Relaxed structures: C2/m MnPS3(001) on R-3c CaCO3(0001)

3 cells of MnPS3(001) on 4 of CaCO3(0001), with [010] along [1-210]; the film is strained by −4.1% and −4.1% in the plane and +4.5% along its normal. The learned potential PET-MAD placed the film on the substrate, for up to three pairs of terminations. DFT then relaxed up to 6 Å on each side of the interface, with the rest of the substrate held and the rest of the film rigid, and the same atoms of each slab alone.

The interface (28 C, 28 Ca, 18 Mn, 84 O, 18 P and 54 S atoms), relaxed in r2SCAN+rVV10:
230
Lattice="-10.0129 0 0 5.0064 -8.6714 0 0 0 51.2" pbc="T T F"
Ca -0.009 -5.676 6.738
Ca -2.512 -1.34 6.738
O -0.975 -7.702 6.777
O -3.478 -3.366 6.777
O -2.382 -6.046 7.098
O -4.885 -1.711 7.098
C -2.137 -7.304 7.222
C -4.64 -2.968 7.222
O 3.72 -7.646 7.252
C 2.522 -7.225 7.331
O 2.207 -5.974 7.314
O 1.216 -3.31 7.252
C 0.018 -2.89 7.331
O -0.296 -1.639 7.314
O 1.543 -8.08 7.366
O -0.96 -3.744 7.366
O -2.88 -8.118 7.834
O -5.383 -3.783 7.834
Ca -2.757 -4.474 8.697
Ca -5.26 -0.138 8.697
Ca -4.856 -8.603 8.768
Ca -7.36 -4.267 8.768
O -1.286 -5.86 9.98
C 0.004 -5.836 10.05
O -3.79 -1.525 9.98
C -2.499 -1.5 10.05
O 0.649 -6.951 10.051
O 0.634 -4.717 10.102
O -1.854 -2.615 10.051
O -1.869 -0.382 10.102
O -6.3 -5.789 10.203
O -8.803 -1.453 10.203
O -4.4 -6.931 10.275
C -5.022 -5.808 10.286
O -6.903 -2.595 10.275
C -7.525 -1.472 10.286
O -4.346 -4.724 10.373
O -6.85 -0.388 10.373
Ca -2.503 -7.226 11.561
Ca 2.503 -7.226 11.561
Ca -5.006 -2.89 11.561
Ca 0 -2.89 11.561
O -0.645 -7.553 12.96
O 4.361 -7.553 12.96
O -3.149 -5.454 12.96
O 1.858 -5.454 12.96
O -6.219 -4.336 12.96
C -2.503 -4.336 12.96
O -1.212 -4.336 12.96
C 2.503 -4.336 12.96
O -3.149 -3.218 12.96
O 1.858 -3.218 12.96
O -5.652 -1.118 12.96
O -0.645 -1.118 12.96
O -8.722 0 12.96
C -5.006 0 12.96
O -3.716 0 12.96
C 0 0 12.96
Ca -5.006 -5.781 14.358
Ca 0 -5.781 14.358
Ca -7.51 -1.445 14.358
Ca -2.503 -1.445 14.358
O -1.858 -8.344 15.757
O 3.149 -8.344 15.757
O -3.794 -7.226 15.757
C -2.503 -7.226 15.757
O 1.212 -7.226 15.757
C 2.503 -7.226 15.757
O -1.858 -6.108 15.757
O 3.149 -6.108 15.757
O -4.361 -4.008 15.757
O 0.645 -4.008 15.757
O -6.297 -2.89 15.757
C -5.006 -2.89 15.757
O -1.291 -2.89 15.757
C 0 -2.89 15.757
O -4.361 -1.773 15.757
O 0.645 -1.773 15.757
Ca -2.503 -4.336 17.155
Ca 2.503 -4.336 17.155
Ca -5.006 0 17.155
Ca 0 0 17.155
O -5.652 -6.899 18.554
O -0.645 -6.899 18.554
C -5.006 -5.781 18.554
O -3.716 -5.781 18.554
C 0 -5.781 18.554
O 1.291 -5.781 18.554
O -5.652 -4.663 18.554
O -0.645 -4.663 18.554
O -8.155 -2.563 18.554
O -3.149 -2.563 18.554
C -7.51 -1.445 18.554
O -6.219 -1.445 18.554
C -2.503 -1.445 18.554
O -1.212 -1.445 18.554
O -8.155 -0.327 18.554
O -3.149 -0.327 18.554
Ca -0.023 -2.882 19.862
Ca -2.434 -7.251 20.002
Ca 2.423 -7.271 19.969
Ca -4.974 -2.849 20.004
O 3.079 -5.455 21.203
O 1.188 -4.307 21.178
C 2.47 -4.325 21.22
O -1.881 -3.226 21.23
O -9.373 -1.093 21.166
C -4.973 -8.64 21.27
O -4.302 -7.548 21.305
O -6.874 -3.236 21.306
O 3.755 -8.589 21.364
C -2.505 -4.342 21.375
O -6.251 -0.117 21.445
O -1.853 -5.448 21.475
O -3.792 -4.34 21.451
O -4.218 -1.067 21.454
C -4.969 -0.018 21.492
O 0.585 -7.516 21.598
Ca -5.217 -5.87 22.641
Ca -7.779 -1.636 22.79
Ca -2.195 -1.495 22.821
Ca 0.119 -5.479 22.873
O 1.161 -3.505 23.854
C 0.044 -2.895 23.922
O -0.042 -1.629 23.864
O -1.054 -3.618 23.954
O -2.453 -8.489 24.14
O 3.369 -6.662 24.115
O -3.66 -6.599 24.143
O -5.065 -4.118 24.147
O -5.868 -2.026 24.058
O 2.166 -8.539 24.213
C -2.559 -7.23 24.203
C -4.913 -2.855 24.198
C 2.286 -7.25 24.29
O -1.471 -6.535 24.412
O -3.722 -2.395 24.466
Ca -0.106 -8.553 24.6
O 1.183 -6.616 24.577
Ca -2.844 -4.55 24.823
S -0.298 -0.029 27.248
S 3.05 -5.803 27.292
S -5.325 -2.939 27.327
S -1.968 -2.926 27.327
S 1.373 -2.908 27.292
S -3.656 -0.025 27.336
S -3.641 -5.791 27.421
S -0.311 -5.801 27.351
S -6.95 -0.039 27.363
P -3.649 -7.763 27.862
P 1.384 -4.838 27.859
P -3.659 -1.968 27.876
Mn 3.064 -7.711 28.943
Mn -0.299 -7.712 29.031
Mn -5.363 -4.843 29.02
Mn -6.985 -1.989 28.999
Mn -0.27 -1.948 28.953
Mn -1.926 -4.85 29.052
P -3.64 -7.742 30.091
P 1.375 -4.837 30.088
P -3.633 -1.955 30.094
S 1.39 -6.774 30.643
S -8.645 -1.006 30.644
S -1.952 -0.983 30.615
S -5.315 -6.782 30.655
S -1.972 -6.784 30.686
S -6.971 -3.874 30.684
S -3.638 -3.887 30.656
S -0.287 -3.86 30.668
S -5.307 -0.996 30.659
S -3.623 -7.808 33.919
S -0.244 -7.735 33.911
S 3.01 -7.735 33.911
S 1.383 -4.917 33.919
S -5.25 -4.845 33.911
S -1.997 -4.845 33.911
S -7.003 -1.954 33.911
S -3.623 -2.027 33.919
S -0.244 -1.954 33.911
P 1.383 -6.798 34.454
P -3.623 -3.908 34.454
P -8.63 -1.017 34.454
Mn -5.296 -6.796 35.601
Mn -1.95 -6.796 35.601
Mn -6.957 -3.905 35.601
Mn -0.29 -3.905 35.601
Mn -5.296 -1.015 35.601
Mn -1.95 -1.015 35.601
P 1.383 -6.793 36.747
P -3.623 -3.902 36.747
P -8.63 -1.012 36.747
S -0.244 -5.856 37.29
S 3.01 -5.856 37.29
S -3.623 -5.784 37.282
S -5.25 -2.966 37.29
S -1.997 -2.966 37.29
S 1.383 -2.893 37.282
S -7.003 -0.075 37.29
S -0.244 -0.075 37.29
S -3.623 -0.003 37.282
S -5.25 -6.751 40.7
S -1.997 -6.751 40.7
S 1.383 -6.823 40.708
S -7.003 -3.86 40.7
S -3.623 -3.933 40.708
S -0.244 -3.86 40.7
S -8.63 -1.042 40.708
S -5.25 -0.97 40.7
S -1.996 -0.97 40.7
P -3.623 -5.814 41.243
P 1.383 -2.924 41.243
P -3.623 -0.033 41.243
Mn -0.29 -5.811 42.389
Mn 3.056 -5.811 42.389
Mn -5.296 -2.921 42.389
Mn -1.95 -2.921 42.389
Mn -6.957 -0.03 42.389
Mn -0.29 -0.03 42.389
P -3.623 -5.809 43.536
P 1.383 -2.918 43.536
P -3.623 -0.028 43.536
S -0.244 -7.762 44.079
S 3.01 -7.762 44.079
S -3.623 -7.69 44.071
S -5.25 -4.872 44.079
S -1.997 -4.872 44.079
S 1.383 -4.799 44.071
S -7.003 -1.981 44.079
S -0.244 -1.981 44.079
S -3.623 -1.909 44.071

The strained slab of C2/m MnPS3(001) alone (18 Mn, 18 P and 54 S atoms), relaxed in r2SCAN+rVV10:
90
Lattice="-10.0129 0 0 5.0064 -8.6714 0 0 0 30.24" pbc="T T F"
S -3.623 -5.869 6.68
S -0.289 -5.876 6.678
S 3.057 -5.877 6.679
S -5.295 -2.986 6.678
S -1.949 -2.987 6.679
S 1.384 -2.979 6.679
S -6.956 -0.096 6.679
S -3.623 -0.089 6.679
S -0.289 -0.095 6.678
P -3.622 -7.801 7.24
P 1.384 -4.911 7.24
P -3.622 -2.021 7.24
Mn -0.287 -7.801 8.347
Mn 3.055 -7.803 8.347
Mn -5.294 -4.911 8.347
Mn -1.952 -4.913 8.347
Mn -6.958 -2.022 8.347
Mn -0.287 -2.02 8.347
P -3.623 -7.8 9.462
P 1.383 -4.909 9.462
P -3.623 -2.018 9.462
S -5.297 -6.835 10.021
S -1.948 -6.835 10.021
S 1.384 -6.845 10.016
S -3.622 -3.954 10.016
S -6.955 -3.945 10.022
S -0.291 -3.944 10.021
S -8.628 -1.064 10.016
S -5.297 -1.053 10.021
S -1.948 -1.054 10.022
S -3.623 -7.829 13.439
S -0.243 -7.757 13.43
S 3.011 -7.757 13.43
S -5.249 -4.866 13.43
S -1.996 -4.866 13.43
S 1.384 -4.939 13.439
S -7.002 -1.976 13.43
S -3.623 -2.048 13.439
S -0.243 -1.976 13.43
P 1.384 -6.82 13.974
P -3.623 -3.929 13.974
P -8.629 -1.039 13.974
Mn -5.296 -6.817 15.12
Mn -1.95 -6.817 15.12
Mn -6.956 -3.927 15.12
Mn -0.289 -3.927 15.12
Mn -5.296 -1.036 15.12
Mn -1.95 -1.036 15.12
P 1.384 -6.814 16.267
P -3.623 -3.924 16.267
P -8.629 -1.034 16.267
S -0.243 -5.878 16.81
S 3.011 -5.878 16.81
S -3.623 -5.805 16.801
S -5.249 -2.987 16.81
S -1.996 -2.987 16.81
S 1.384 -2.914 16.801
S -7.002 -0.097 16.81
S -0.243 -0.097 16.81
S -3.623 -0.024 16.801
S -5.249 -6.772 20.219
S -1.996 -6.772 20.219
S 1.384 -6.845 20.227
S -3.623 -3.954 20.227
S -7.002 -3.882 20.219
S -0.243 -3.882 20.219
S -8.629 -1.064 20.227
S -5.249 -0.992 20.219
S -1.996 -0.992 20.219
P -3.623 -5.836 20.762
P 1.384 -2.945 20.762
P -3.623 -0.054 20.762
Mn -0.289 -5.833 21.909
Mn 3.057 -5.833 21.909
Mn -5.296 -2.942 21.909
Mn -1.95 -2.942 21.909
Mn -6.956 -0.052 21.909
Mn -0.289 -0.052 21.909
P -3.623 -5.83 23.055
P 1.384 -2.94 23.055
P -3.623 -0.049 23.055
S -0.243 -7.784 23.598
S 3.011 -7.784 23.598
S -3.623 -7.711 23.59
S -5.249 -4.893 23.598
S -1.996 -4.893 23.598
S 1.384 -4.821 23.59
S -7.002 -2.003 23.598
S -0.243 -2.003 23.598
S -3.623 -1.93 23.59
